Relaxed surfaces of Sn4CrO11 (P-1)

Miller indices refer to the conventional cell with roughly a = 5.7 Å, b = 4.7 Å, c = 15.7 Å, alpha = 96.8°, beta = 91.0°, gamma = 90.0°. A slab's termination, or an adsorbate's site, needn't be the most stable one. Unless it was free, the lattice is the bulk crystal's, which may come from another functional.

A (001) slab (2 Cr, 22 O and 8 Sn atoms), relaxed in r2SCAN+rVV10:
32
Lattice="4.7497 0 0 -0.1217 5.7231 0 0 0 29.3834" pbc="T T F"
O 4.23 4.71 7.124
Cr 0.068 4.449 8.537
O 0.73 2.956 8.723
O 1.18 5.609 8.943
O 3.348 1.463 9.896
O 3.663 4.333 9.856
Sn 4.678 2.618 10.732
Sn 2.287 5.669 10.705
O 1.36 3.905 11.455
O 0.944 1.051 11.58
O 3.202 5.392 12.539
O 3.78 2.559 12.59
Sn 2.271 3.744 13.334
Sn 4.72 0.899 13.392
O 1.413 2.092 14.197
O 0.823 4.963 14.157
O 3.805 0.76 15.227
O 3.215 3.631 15.186
Sn 2.357 1.979 16.05
Sn -0.092 4.824 15.991
O 1.426 0.331 16.844
O 0.847 3.164 16.793
O 3.684 4.672 17.804
O 3.268 1.818 17.928
Sn 2.341 0.054 18.678
Sn -0.05 3.105 18.651
O 0.964 1.39 19.527
O 1.28 4.26 19.487
O 3.448 0.114 20.44
O 3.898 2.767 20.66
Cr 4.56 1.274 20.846
O 0.398 1.013 22.259
